Relaxed structures from a DFT study of a vacancy of O in HfO2 (P21/c)

They can include metastable forms and reference structures, such as a clean host or a free molecule. Learned potentials proposed many of the starting structures, and made any amorphous part.

A periodic cell (Hf48O95), relaxed in HSE06:
143
Lattice="-4.2489 10.3633 -5.2169 4.2489 10.3633 5.2169 11.0918 -5.1816 -5.2374" pbc="T T T"
Hf 7.746 5.4 -8.927
O 6.166 6.513 -7.958
O 6.652 3.847 -7.73
O 6.65 9.026 -7.73
O 8.482 6.06 -7.056
O 8.48 0.872 -7.041
O 3.367 6.058 -7.038
O 8.479 11.231 -7.042
Hf 5.084 4.966 -6.756
Hf 5.084 10.146 -6.753
Hf 7.302 2.375 -6.318
Hf 2.19 7.552 -6.303
Hf 7.31 7.552 -6.322
O 9.022 -1.716 -6.037
O 3.908 3.462 -6.032
O 9.017 3.461 -6.035
O -1.208 8.65 -6.027
O 9.024 8.645 -6.036
O 3.902 8.65 -6.022
O 10.847 1.253 -5.351
O 10.847 11.62 -5.352
O 10.854 -3.923 -5.35
O 5.738 1.255 -5.343
O 0.627 6.431 -5.333
O 5.74 6.438 -5.345
O 10.858 6.441 -5.344
O 0.627 11.62 -5.339
O 5.738 11.621 -5.345
O 6.218 3.924 -5.118
O 1.099 9.099 -5.057
O 6.217 9.108 -5.117
O 8.048 1.717 -4.427
O 2.946 6.89 -4.428
O 8.051 6.898 -4.433
O -2.174 12.08 -4.423
O 2.933 12.091 -4.421
O 8.048 12.084 -4.434
Hf 9.764 2.804 -4.157
Hf 9.767 7.987 -4.15
Hf 9.766 13.171 -4.151
Hf 9.766 -2.377 -4.147
Hf 4.652 2.805 -4.143
Hf -0.468 7.991 -4.119
Hf 4.655 7.988 -4.142
Hf -0.459 13.165 -4.135
Hf 4.655 13.173 -4.144
Hf 6.871 0.215 -3.701
Hf 11.986 0.214 -3.713
Hf 1.766 5.4 -3.698
Hf 6.874 5.396 -3.708
Hf 11.989 5.401 -3.717
Hf 1.764 10.584 -3.701
Hf 6.874 10.58 -3.708
Hf 11.983 10.581 -3.714
Hf 6.872 15.762 -3.708
O 8.586 -0.876 -3.421
O 3.477 4.307 -3.418
O 8.591 4.307 -3.426
O -1.618 9.496 -3.409
O 3.462 9.477 -3.408
O 8.589 9.491 -3.424
O 3.478 14.677 -3.42
O 8.588 14.673 -3.426
O 5.306 1.336 -2.731
O 10.418 1.333 -2.74
O 5.309 6.515 -2.731
O 10.42 6.516 -2.737
O 0.218 6.567 -2.715
O 0.196 11.677 -2.724
O 5.303 11.696 -2.734
O 10.417 11.698 -2.738
O 5.306 16.88 -2.73
O 5.78 -1.332 -2.485
O 5.787 3.848 -2.507
O 10.905 3.846 -2.528
O 0.671 3.86 -2.497
O 5.784 9.029 -2.507
O 10.899 9.029 -2.509
O 0.671 14.201 -2.499
O 5.787 14.211 -2.508
O 2.502 0.876 -1.816
O 7.616 0.872 -1.816
O 2.504 6.05 -1.811
O 7.618 6.053 -1.82
O 12.729 6.056 -1.829
O 2.501 11.231 -1.809
O 7.615 11.234 -1.82
O 2.5 16.415 -1.809
Hf 4.211 -0.215 -1.523
Hf -0.9 4.965 -1.519
Hf 4.219 4.967 -1.53
Hf 9.335 4.966 -1.542
Hf -0.88 10.131 -1.522
Hf 4.218 10.143 -1.528
Hf 9.331 10.147 -1.536
Hf -0.893 15.329 -1.524
Hf 4.22 15.33 -1.529
Hf 1.326 2.38 -1.089
Hf 6.441 2.378 -1.098
Hf 11.555 2.375 -1.106
Hf 1.313 7.559 -1.094
Hf 6.44 7.556 -1.095
Hf 11.551 7.556 -1.1
Hf 1.327 12.734 -1.085
Hf 6.439 12.738 -1.096
Hf 1.327 17.923 -1.087
O 3.046 3.461 -0.805
O 8.159 3.463 -0.815
O 13.271 3.464 -0.824
O 3.034 8.644 -0.812
O 8.156 8.644 -0.811
O 3.045 13.825 -0.807
O 4.872 6.439 -0.12
O 9.985 6.438 -0.126
O 4.872 11.619 -0.119
O 0.24 3.924 0.114
O 5.355 3.925 0.107
O 10.471 3.926 0.093
O 0.251 9.11 0.077
O 5.35 9.105 0.104
O 10.465 9.105 0.108
O 0.242 14.29 0.114
O 5.358 14.286 0.107
O 0.241 19.472 0.113
O 2.058 6.91 0.805
O 7.181 6.902 0.794
O 12.298 6.899 0.783
O 2.074 12.088 0.804
O 7.184 12.081 0.79
O 2.055 17.271 0.806
Hf 3.78 7.987 1.078
Hf 8.898 7.989 1.08
Hf 3.79 13.175 1.081
Hf 6.008 5.397 1.518
Hf 6.006 10.579 1.516
O 2.613 4.309 1.803
O 2.613 9.498 1.801
O 7.725 9.495 1.799
O 2.619 14.687 1.803
O 4.44 6.515 2.491
O 4.443 11.705 2.493
O 4.919 9.031 2.716
Hf 3.356 10.15 3.693

A periodic cell (Hf48O95, charge +2), relaxed in HSE06:
143
Lattice="-4.2489 10.3633 -5.2169 4.2489 10.3633 5.2169 11.0918 -5.1816 -5.2374" pbc="T T T"
Hf 7.74 5.397 -8.935
O 6.176 6.527 -7.955
O 6.658 3.856 -7.728
O 6.669 9.053 -7.743
O 3.386 6.086 -7.061
O 8.524 11.28 -7.104
O 8.461 0.853 -7.041
O 8.484 6.058 -7.044
Hf 5.096 4.982 -6.76
Hf 5.083 10.157 -6.761
Hf 7.296 2.372 -6.318
Hf 2.193 7.56 -6.314
Hf 7.303 7.563 -6.319
O 9.002 -1.752 -6.038
O 9.037 3.446 -6.037
O 3.919 3.503 -5.995
O -1.206 8.648 -6.016
O 3.87 8.712 -5.968
O 9.013 8.65 -6.03
O 10.854 -3.933 -5.358
O 10.809 1.212 -5.361
O 5.755 11.626 -5.356
O 5.731 1.261 -5.334
O 5.734 6.447 -5.34
O 10.852 6.415 -5.341
O 0.626 6.451 -5.332
O 0.621 11.62 -5.328
O 10.853 11.599 -5.336
O 6.23 3.93 -5.109
O 1.103 9.112 -5.097
O 6.216 9.106 -5.133
O 2.959 6.864 -4.467
O 8.073 12.075 -4.468
O 8.045 1.711 -4.431
O 8.046 6.897 -4.432
O 2.964 12.014 -4.393
O -2.171 12.082 -4.422
Hf 4.662 13.183 -4.174
Hf 9.773 13.176 -4.151
Hf 9.757 -2.385 -4.148
Hf 4.667 2.818 -4.117
Hf 9.733 2.816 -4.13
Hf -0.477 7.987 -4.149
Hf 4.653 7.979 -4.143
Hf 9.769 7.968 -4.142
Hf -0.455 13.162 -4.133
Hf 6.865 0.21 -3.705
Hf 11.998 0.206 -3.717
Hf 1.765 5.407 -3.71
Hf 6.865 5.403 -3.705
Hf 11.994 5.38 -3.719
Hf 1.754 10.539 -3.676
Hf 6.926 10.57 -3.743
Hf 11.961 10.568 -3.707
Hf 6.875 15.763 -3.707
O 8.572 -0.899 -3.41
O 3.456 4.309 -3.384
O 8.574 4.31 -3.415
O -1.627 9.504 -3.415
O 8.607 9.489 -3.428
O 3.489 14.674 -3.43
O 8.583 14.658 -3.415
O 3.397 9.327 -3.211
O 10.437 1.336 -2.757
O 5.315 11.699 -2.752
O 5.304 1.333 -2.72
O 0.14 6.475 -2.727
O 5.298 6.525 -2.719
O 10.415 6.503 -2.734
O 0.234 11.674 -2.717
O 10.408 11.703 -2.73
O 5.299 16.875 -2.73
O 5.756 -1.329 -2.507
O 0.667 3.845 -2.502
O 5.772 3.853 -2.487
O 10.891 3.852 -2.524
O 0.66 8.982 -2.485
O 10.889 9.022 -2.506
O 5.826 9.054 -2.535
O 0.669 14.194 -2.489
O 5.795 14.202 -2.516
O 2.494 0.887 -1.838
O 7.625 0.89 -1.833
O 12.729 6.031 -1.842
O 7.603 6.065 -1.809
O 2.527 6.197 -1.845
O 7.616 11.258 -1.84
O 2.509 16.396 -1.799
O 2.492 11.108 -1.712
Hf 4.348 10.316 -1.631
Hf 4.214 -0.208 -1.531
Hf -0.949 4.904 -1.542
Hf 4.202 4.975 -1.521
Hf 9.327 4.971 -1.535
Hf -0.911 10.151 -1.522
Hf 9.326 10.151 -1.526
Hf -0.893 15.306 -1.505
Hf 4.234 15.329 -1.53
Hf 1.32 2.386 -1.082
Hf 6.432 2.363 -1.085
Hf 11.565 2.386 -1.121
Hf 1.106 7.456 -1.13
Hf 6.42 7.548 -1.105
Hf 11.533 7.535 -1.105
Hf 1.333 12.724 -1.068
Hf 6.497 12.786 -1.081
Hf 1.343 17.906 -1.054
O 3.021 3.498 -0.787
O 8.143 3.464 -0.801
O 13.287 3.466 -0.839
O 8.091 8.684 -0.791
O 3.069 13.782 -0.836
O 4.831 6.438 -0.091
O 9.958 6.443 -0.123
O 4.933 11.651 -0.121
O 4.988 9.067 -0.026
O 0.228 3.916 0.111
O 5.357 3.917 0.114
O 10.472 3.932 0.081
O 0.265 9.069 0.095
O 10.441 9.098 0.098
O 0.246 14.259 0.114
O 5.36 14.309 0.102
O 0.248 19.466 0.109
O 2.094 6.98 0.662
O 7.126 6.93 0.8
O 12.297 6.88 0.766
O 2.072 12.083 0.811
O 7.204 12.086 0.803
O 2.065 17.258 0.813
Hf 8.879 7.989 1.078
Hf 3.789 13.172 1.073
Hf 3.819 7.884 1.228
Hf 6.028 5.365 1.528
Hf 6.001 10.603 1.528
O 2.627 9.461 1.737
O 2.626 4.33 1.797
O 7.677 9.481 1.799
O 2.593 14.655 1.792
O 4.462 6.489 2.544
O 4.435 11.691 2.481
O 4.938 9.01 2.714
Hf 3.358 10.155 3.685

A periodic cell (Hf48O95, charge -2, net moment 2 μB), relaxed in HSE06:
143
Lattice="-4.2489 10.3633 -5.2169 4.2489 10.3633 5.2169 11.0918 -5.1816 -5.2374" pbc="T T T"
Hf 7.744 5.401 -8.94
O 6.172 6.511 -7.955
O 6.651 3.847 -7.728
O 6.632 9.02 -7.721
O 8.479 0.869 -7.041
O 3.375 6.056 -7.036
O 8.481 6.051 -7.047
O 8.46 11.234 -7.026
Hf 5.079 10.14 -6.75
Hf 5.089 4.965 -6.75
Hf 7.298 2.373 -6.316
Hf 2.186 7.551 -6.309
Hf 7.307 7.553 -6.313
O 9.025 -1.725 -6.043
O 3.908 3.469 -6.027
O 9.024 3.458 -6.048
O -1.205 8.642 -6.02
O 3.907 8.639 -6.022
O 9.013 8.646 -6.017
O 10.854 -3.925 -5.355
O 10.835 1.256 -5.355
O 10.851 6.443 -5.36
O 5.738 1.25 -5.343
O 0.622 6.438 -5.342
O 5.738 6.435 -5.33
O 0.628 11.589 -5.34
O 5.746 11.604 -5.341
O 10.848 11.622 -5.346
O 6.221 3.923 -5.12
O 1.108 9.091 -5.107
O 6.221 9.097 -5.113
O 8.049 1.719 -4.432
O 2.936 6.898 -4.421
O 8.055 6.894 -4.444
O 2.959 12.046 -4.439
O -2.177 12.079 -4.417
O 8.047 12.085 -4.423
Hf 9.769 -2.38 -4.153
Hf 9.773 2.807 -4.156
Hf -0.46 13.228 -4.151
Hf 9.766 13.171 -4.152
Hf 4.646 2.828 -4.123
Hf -0.456 7.975 -4.138
Hf 4.655 7.993 -4.121
Hf 9.763 7.986 -4.144
Hf 4.637 13.18 -4.147
Hf 6.871 0.212 -3.709
Hf 11.975 0.221 -3.701
Hf 1.796 5.385 -3.676
Hf 6.874 5.4 -3.68
Hf 12.01 5.393 -3.719
Hf 1.752 10.585 -3.706
Hf 6.862 10.572 -3.696
Hf 11.979 10.581 -3.712
Hf 6.868 15.76 -3.706
O 8.591 -0.879 -3.434
O 3.491 4.31 -3.406
O 8.603 4.311 -3.449
O -1.637 9.486 -3.417
O 3.458 9.481 -3.412
O 8.587 9.492 -3.42
O 3.474 14.67 -3.442
O 8.591 14.673 -3.422
O 5.301 1.336 -2.735
O 10.402 1.335 -2.733
O 0.196 6.509 -2.723
O 5.286 6.525 -2.7
O 10.442 6.517 -2.746
O 0.192 11.7 -2.732
O 5.303 11.706 -2.729
O 10.422 11.704 -2.74
O 5.315 16.882 -2.734
O 5.785 -1.334 -2.503
O 0.673 3.847 -2.495
O 10.912 3.843 -2.521
O 5.826 3.853 -2.511
O 0.668 9.022 -2.501
O 5.769 9.036 -2.518
O 10.898 9.03 -2.51
O 0.646 14.212 -2.5
O 5.788 14.218 -2.504
O 7.678 6.073 -1.864
O 7.617 0.846 -1.829
O 2.501 0.867 -1.807
O 12.736 6.05 -1.822
O 2.512 6.058 -1.787
O 2.501 11.24 -1.814
O 7.612 11.243 -1.816
O 2.492 16.432 -1.836
Hf 9.331 4.97 -1.552
Hf 4.185 15.344 -1.563
Hf 4.217 -0.22 -1.527
Hf -0.891 4.964 -1.525
Hf -0.889 10.149 -1.531
Hf 4.226 10.138 -1.528
Hf 9.315 10.13 -1.523
Hf -0.901 15.33 -1.527
Hf 4.303 5.028 -1.416
Hf 1.352 2.382 -1.08
Hf 6.436 2.371 -1.109
Hf 11.545 2.377 -1.095
Hf 1.334 7.547 -1.087
Hf 11.552 7.553 -1.103
Hf 1.319 12.743 -1.103
Hf 6.432 12.75 -1.093
Hf 1.33 17.905 -1.11
Hf 6.374 7.488 -1.026
O 8.186 3.435 -0.84
O 3.057 3.458 -0.8
O 13.271 3.461 -0.825
O 3.046 8.633 -0.815
O 8.168 8.65 -0.795
O 3.034 13.837 -0.811
O 9.997 6.431 -0.129
O 4.86 11.644 -0.126
O 5.446 3.802 0.095
O 0.235 3.929 0.116
O 10.476 3.922 0.105
O 0.24 9.115 0.106
O 10.494 9.102 0.1
O 5.372 9.158 0.091
O 0.234 14.292 0.116
O 5.352 14.294 0.109
O 0.239 19.472 0.112
O 2.039 6.914 0.82
O 7.191 6.907 0.81
O 12.304 6.894 0.784
O 2.064 12.102 0.795
O 7.179 12.089 0.794
O 2.07 17.257 0.797
Hf 3.817 7.936 1.054
Hf 8.88 7.995 1.058
Hf 3.791 13.178 1.075
Hf 5.93 5.407 1.409
Hf 5.998 10.581 1.509
O 2.639 9.526 1.785
O 7.72 9.5 1.804
O 2.608 14.677 1.806
O 2.531 4.27 1.863
O 4.398 6.509 2.5
O 4.444 11.704 2.488
O 4.932 9.02 2.715
Hf 3.363 10.142 3.677

A periodic cell (Hf48O95, charge -1, net moment 1 μB), relaxed in HSE06:
143
Lattice="-4.2489 10.3633 -5.2169 4.2489 10.3633 5.2169 11.0918 -5.1816 -5.2374" pbc="T T T"
Hf 7.74 5.405 -8.931
O 6.163 6.517 -7.954
O 6.643 3.845 -7.725
O 6.644 9.028 -7.727
O 8.476 0.86 -7.045
O 3.363 6.06 -7.035
O 8.475 6.056 -7.039
O 8.476 11.248 -7.047
Hf 5.079 4.968 -6.752
Hf 5.082 10.152 -6.756
Hf 7.308 2.374 -6.321
Hf 2.183 7.569 -6.303
Hf 7.294 7.555 -6.313
O 9.022 -1.72 -6.04
O 9.027 3.436 -6.047
O 3.906 3.465 -6.026
O -1.218 8.648 -6.024
O 3.903 8.65 -6.028
O 8.991 8.662 -6.021
O 10.851 -3.921 -5.351
O 10.853 1.253 -5.357
O 10.852 6.456 -5.402
O 5.756 11.622 -5.353
O 10.847 11.632 -5.35
O 5.735 1.255 -5.341
O 0.622 6.435 -5.339
O 5.734 6.435 -5.341
O 0.606 11.62 -5.322
O 6.218 3.923 -5.116
O 1.086 9.111 -5.12
O 6.21 9.11 -5.113
O 3.003 12.051 -4.479
O 8.047 1.717 -4.434
O 2.928 6.901 -4.42
O 8.049 6.899 -4.432
O -2.171 12.068 -4.412
O 8.052 12.086 -4.431
Hf 9.767 -2.375 -4.151
Hf 9.766 2.805 -4.156
Hf 9.768 7.994 -4.162
Hf 4.652 13.168 -4.157
Hf 4.653 2.806 -4.137
Hf -0.457 8.003 -4.135
Hf 4.631 8.012 -4.129
Hf -0.396 13.118 -4.079
Hf 9.766 13.174 -4.15
Hf 6.871 0.217 -3.708
Hf 12.002 0.206 -3.713
Hf 1.756 5.393 -3.699
Hf 6.865 5.402 -3.706
Hf 11.999 5.407 -3.735
Hf 6.872 10.582 -3.707
Hf 11.987 10.579 -3.722
Hf 1.698 10.666 -3.651
Hf 6.87 15.764 -3.707
O 8.586 -0.877 -3.428
O 3.477 4.309 -3.416
O 8.59 4.315 -3.438
O -1.659 9.476 -3.408
O 3.477 9.497 -3.399
O 8.59 9.492 -3.422
O 3.478 14.673 -3.425
O 8.586 14.677 -3.423
O 10.427 6.515 -2.761
O 5.305 1.335 -2.723
O 10.418 1.333 -2.745
O 0.191 6.513 -2.73
O 5.303 6.524 -2.727
O 5.309 11.703 -2.732
O 10.42 11.696 -2.74
O 5.305 16.885 -2.737
O 5.788 -1.331 -2.51
O 0.675 3.845 -2.496
O 5.788 3.85 -2.505
O 10.901 3.847 -2.519
O 0.663 9.023 -2.495
O 5.802 9.032 -2.501
O 10.898 9.026 -2.514
O 0.64 14.247 -2.484
O 5.793 14.216 -2.505
O 2.503 0.867 -1.814
O 7.623 0.877 -1.841
O 2.497 6.044 -1.807
O 7.62 6.059 -1.825
O 12.73 6.055 -1.833
O 2.472 11.197 -1.773
O 7.621 11.241 -1.821
O 2.503 16.415 -1.814
Hf 9.339 4.969 -1.551
Hf 4.223 -0.22 -1.519
Hf -0.89 4.963 -1.529
Hf 4.216 4.951 -1.517
Hf 4.204 10.138 -1.541
Hf 9.334 10.147 -1.539
Hf -0.892 10.16 -1.529
Hf -0.911 15.326 -1.52
Hf 4.221 15.326 -1.533
Hf 1.319 12.743 -1.16
Hf 1.355 2.378 -1.072
Hf 6.449 2.372 -1.082
Hf 11.553 2.383 -1.108
Hf 1.322 7.557 -1.094
Hf 6.436 7.556 -1.096
Hf 11.556 7.556 -1.109
Hf 6.436 12.739 -1.096
Hf 1.324 17.918 -1.089
O 3.069 3.447 -0.8
O 8.169 3.469 -0.833
O 13.27 3.472 -0.818
O 3.046 8.628 -0.803
O 8.155 8.647 -0.813
O 3.06 13.817 -0.827
O 4.872 6.43 -0.116
O 9.988 6.442 -0.138
O 4.878 11.617 -0.123
O 0.24 3.923 0.114
O 5.387 3.919 0.112
O 10.473 3.933 0.093
O 0.24 9.112 0.114
O 5.352 9.102 0.108
O 10.467 9.106 0.095
O 0.225 14.302 0.112
O 5.357 14.286 0.107
O 0.238 19.475 0.113
O 2.068 6.901 0.8
O 7.184 6.899 0.79
O 12.298 6.9 0.78
O 2.074 12.076 0.792
O 7.187 12.08 0.793
O 2.072 17.258 0.794
Hf 3.786 7.986 1.084
Hf 8.898 7.99 1.072
Hf 3.777 13.16 1.07
Hf 6.004 5.393 1.516
Hf 6.007 10.579 1.517
O 2.61 4.302 1.816
O 2.612 9.489 1.806
O 7.725 9.488 1.8
O 2.612 14.671 1.798
O 4.441 6.526 2.494
O 4.444 11.697 2.49
O 4.922 9.033 2.719
Hf 3.36 10.154 3.692

A periodic cell (Hf48O95, charge +1, net moment 1 μB), relaxed in HSE06:
143
Lattice="-4.2489 10.3633 -5.2169 4.2489 10.3633 5.2169 11.0918 -5.1816 -5.2374" pbc="T T T"
Hf 7.737 5.397 -8.934
O 6.171 6.52 -7.959
O 6.651 3.851 -7.731
O 6.655 9.039 -7.735
O 3.372 6.068 -7.053
O 8.495 11.253 -7.069
O 8.472 0.867 -7.044
O 8.481 6.057 -7.046
Hf 5.086 4.972 -6.76
Hf 5.081 10.15 -6.758
Hf 7.299 2.375 -6.32
Hf 2.188 7.558 -6.315
Hf 7.301 7.559 -6.321
O 9.012 -1.731 -6.041
O 3.907 3.481 -6.015
O 9.024 3.459 -6.035
O -1.208 8.646 -6.02
O 9.015 8.648 -6.034
O 3.886 8.677 -6
O 10.851 -3.929 -5.358
O 10.846 1.246 -5.359
O 5.732 1.259 -5.341
O 0.621 6.445 -5.336
O 5.735 6.441 -5.346
O 10.849 6.429 -5.347
O 0.618 11.621 -5.335
O 5.74 11.621 -5.344
O 10.851 11.611 -5.347
O 6.22 3.925 -5.115
O 1.101 9.11 -5.104
O 6.212 9.105 -5.121
O 2.946 6.878 -4.451
O 8.048 1.712 -4.435
O 8.046 6.896 -4.433
O 2.943 12.047 -4.406
O -2.178 12.083 -4.422
O 8.054 12.078 -4.447
Hf 9.759 -2.379 -4.151
Hf 4.65 13.171 -4.155
Hf 9.766 13.172 -4.153
Hf 4.654 2.81 -4.133
Hf 9.751 2.811 -4.143
Hf -0.47 7.987 -4.141
Hf 4.649 7.979 -4.143
Hf 9.764 7.979 -4.147
Hf -0.462 13.168 -4.136
Hf 6.867 0.213 -3.708
Hf 11.99 0.214 -3.716
Hf 1.76 5.404 -3.705
Hf 6.869 5.396 -3.71
Hf 11.989 5.392 -3.722
Hf 1.749 10.558 -3.686
Hf 6.891 10.573 -3.721
Hf 11.973 10.576 -3.712
Hf 6.871 15.761 -3.711
O 8.577 -0.887 -3.418
O 3.462 4.306 -3.401
O 8.581 4.305 -3.419
O -1.631 9.498 -3.413
O 8.59 9.488 -3.425
O 3.477 14.674 -3.425
O 8.583 14.665 -3.424
O 3.428 9.405 -3.313
O 5.302 1.332 -2.728
O 10.423 1.335 -2.747
O 0.178 6.505 -2.722
O 5.306 6.514 -2.732
O 10.416 6.51 -2.738
O 0.209 11.69 -2.722
O 5.284 11.674 -2.728
O 10.411 11.7 -2.737
O 5.299 16.874 -2.734
O 5.767 -1.334 -2.509
O 5.779 3.846 -2.499
O 10.897 3.849 -2.52
O 0.67 3.851 -2.5
O 0.671 9.011 -2.488
O 5.796 9.033 -2.513
O 10.892 9.027 -2.512
O 0.668 14.205 -2.496
O 5.784 14.196 -2.515
O 2.494 0.879 -1.826
O 7.617 0.88 -1.827
O 12.728 6.039 -1.837
O 2.531 6.137 -1.832
O 7.61 6.056 -1.816
O 2.486 11.162 -1.751
O 7.61 11.246 -1.831
O 2.499 16.406 -1.808
Hf 4.277 10.222 -1.566
Hf 4.211 -0.212 -1.533
Hf -0.918 4.944 -1.532
Hf 4.214 4.968 -1.53
Hf 9.331 4.965 -1.537
Hf -0.903 10.149 -1.523
Hf 9.327 10.15 -1.534
Hf -0.898 15.319 -1.517
Hf 4.222 15.329 -1.533
Hf 1.322 2.381 -1.087
Hf 6.434 2.367 -1.091
Hf 11.555 2.379 -1.11
Hf 1.237 7.517 -1.103
Hf 6.433 7.547 -1.105
Hf 11.544 7.546 -1.107
Hf 1.326 12.734 -1.079
Hf 6.461 12.759 -1.087
Hf 1.332 17.916 -1.075
O 3.029 3.484 -0.798
O 8.147 3.461 -0.804
O 13.277 3.462 -0.836
O 8.123 8.664 -0.803
O 3.053 13.805 -0.823
O 4.851 6.446 -0.116
O 9.972 6.44 -0.128
O 4.892 11.643 -0.12
O 0.231 3.925 0.112
O 5.352 3.925 0.108
O 10.466 3.926 0.09
O 0.25 9.092 0.105
O 5.186 9.109 0.053
O 10.453 9.102 0.096
O 0.241 14.276 0.112
O 5.354 14.302 0.103
O 0.241 19.469 0.109
O 2.078 6.934 0.741
O 7.153 6.916 0.794
O 12.295 6.89 0.772
O 2.063 12.095 0.81
O 7.188 12.081 0.795
O 2.066 17.264 0.805
Hf 3.8 7.94 1.142
Hf 8.888 7.989 1.074
Hf 3.785 13.175 1.078
Hf 6.013 5.384 1.52
Hf 5.996 10.587 1.517
O 2.614 4.319 1.801
O 2.627 9.486 1.752
O 7.696 9.485 1.796
O 2.606 14.674 1.798
O 4.442 6.507 2.505
O 4.436 11.697 2.485
O 4.928 9.021 2.715
Hf 3.356 10.152 3.686

A periodic cell (Hf48O95), relaxed in HSE06:
143
Lattice="-4.2489 10.3633 -5.2169 4.2489 10.3633 5.2169 11.0918 -5.1816 -5.2374" pbc="T T T"
Hf 7.736 5.398 -8.93
O 6.171 6.52 -7.957
O 6.648 3.849 -7.729
O 6.653 9.037 -7.73
O 8.488 11.249 -7.06
O 8.484 0.877 -7.047
O 3.372 6.066 -7.047
O 8.481 6.057 -7.045
Hf 5.079 4.964 -6.755
Hf 5.083 10.147 -6.753
Hf 7.302 2.374 -6.32
Hf 2.191 7.559 -6.314
Hf 7.302 7.559 -6.319
O 9.023 -1.714 -6.041
O 3.899 3.467 -6.029
O 9.017 3.467 -6.035
O -1.205 8.646 -6.023
O 3.895 8.665 -6.006
O 9.017 8.65 -6.037
O 10.853 -3.925 -5.352
O 10.871 1.264 -5.355
O 10.849 6.438 -5.353
O 10.851 11.62 -5.351
O 5.737 1.256 -5.344
O 0.626 6.441 -5.342
O 5.736 6.437 -5.345
O 0.622 11.619 -5.337
O 5.738 11.618 -5.347
O 6.215 3.922 -5.118
O 1.104 9.108 -5.106
O 6.211 9.103 -5.109
O 8.054 1.711 -4.437
O 2.941 6.886 -4.439
O 8.049 6.896 -4.435
O -2.179 12.083 -4.419
O 2.94 12.063 -4.414
O 8.05 12.074 -4.438
Hf 9.765 -2.372 -4.152
Hf 9.767 2.805 -4.154
Hf 9.763 13.168 -4.151
Hf 4.644 2.805 -4.145
Hf -0.463 7.985 -4.136
Hf 4.647 7.98 -4.131
Hf 9.763 7.989 -4.15
Hf -0.462 13.171 -4.137
Hf 4.653 13.166 -4.139
Hf 6.87 0.216 -3.708
Hf 11.989 0.225 -3.722
Hf 1.757 5.4 -3.704
Hf 6.875 5.392 -3.711
Hf 11.991 5.397 -3.723
Hf 1.751 10.572 -3.691
Hf 6.863 10.581 -3.699
Hf 11.986 10.579 -3.715
Hf 6.871 15.763 -3.711
O 8.582 -0.882 -3.418
O 3.469 4.305 -3.411
O 8.589 4.304 -3.423
O 3.44 9.443 -3.354
O -1.635 9.492 -3.41
O 8.582 9.485 -3.419
O 3.474 14.67 -3.419
O 8.586 14.671 -3.426
O 5.304 1.333 -2.733
O 10.42 1.335 -2.744
O 0.195 6.514 -2.735
O 5.313 6.505 -2.737
O 10.422 6.514 -2.742
O 0.196 11.696 -2.727
O 5.307 11.7 -2.735
O 10.419 11.697 -2.739
O 5.305 16.88 -2.736
O 5.779 -1.333 -2.507
O 5.785 3.843 -2.505
O 10.903 3.847 -2.517
O 0.676 3.852 -2.498
O 0.676 9.029 -2.492
O 5.771 9.025 -2.494
O 10.899 9.03 -2.515
O 0.668 14.206 -2.499
O 5.786 14.214 -2.507
O 2.503 0.881 -1.818
O 7.617 0.876 -1.824
O 12.732 6.049 -1.83
O 2.523 6.092 -1.824
O 7.618 6.053 -1.821
O 2.481 11.193 -1.774
O 7.618 11.239 -1.821
O 2.505 16.417 -1.812
Hf 4.215 -0.214 -1.532
Hf -0.889 4.975 -1.528
Hf 4.222 4.965 -1.531
Hf 9.335 4.963 -1.539
Hf -0.897 10.147 -1.522
Hf 4.178 10.098 -1.494
Hf 9.329 10.145 -1.538
Hf -0.894 15.333 -1.527
Hf 4.22 15.329 -1.534
Hf 1.325 2.379 -1.088
Hf 6.44 2.372 -1.093
Hf 11.554 2.375 -1.104
Hf 6.433 7.546 -1.099
Hf 1.351 7.578 -1.088
Hf 11.557 7.555 -1.107
Hf 1.324 12.739 -1.085
Hf 6.428 12.73 -1.1
Hf 1.327 17.921 -1.09
O 3.038 3.473 -0.803
O 8.155 3.46 -0.81
O 13.272 3.463 -0.824
O 8.142 8.65 -0.809
O 3.046 13.816 -0.816
O 4.879 6.426 -0.12
O 9.986 6.439 -0.131
O 4.866 11.613 -0.12
O 0.24 3.929 0.112
O 5.355 3.918 0.107
O 10.468 3.924 0.097
O 0.241 9.108 0.109
O 5.293 9.107 0.096
O 10.463 9.105 0.097
O 0.24 14.288 0.111
O 5.35 14.29 0.104
O 0.239 19.47 0.115
O 2.078 6.928 0.772
O 7.177 6.905 0.793
O 12.3 6.898 0.777
O 2.061 12.099 0.809
O 7.179 12.078 0.789
O 2.068 17.266 0.797
Hf 3.78 7.988 1.081
Hf 8.895 7.99 1.072
Hf 3.786 13.171 1.079
Hf 6.006 5.396 1.517
Hf 5.998 10.581 1.518
O 2.613 4.319 1.798
O 2.623 9.498 1.789
O 7.715 9.491 1.797
O 2.616 14.68 1.801
O 4.445 6.508 2.494
O 4.439 11.703 2.493
O 4.932 9.038 2.725
Hf 3.359 10.148 3.694
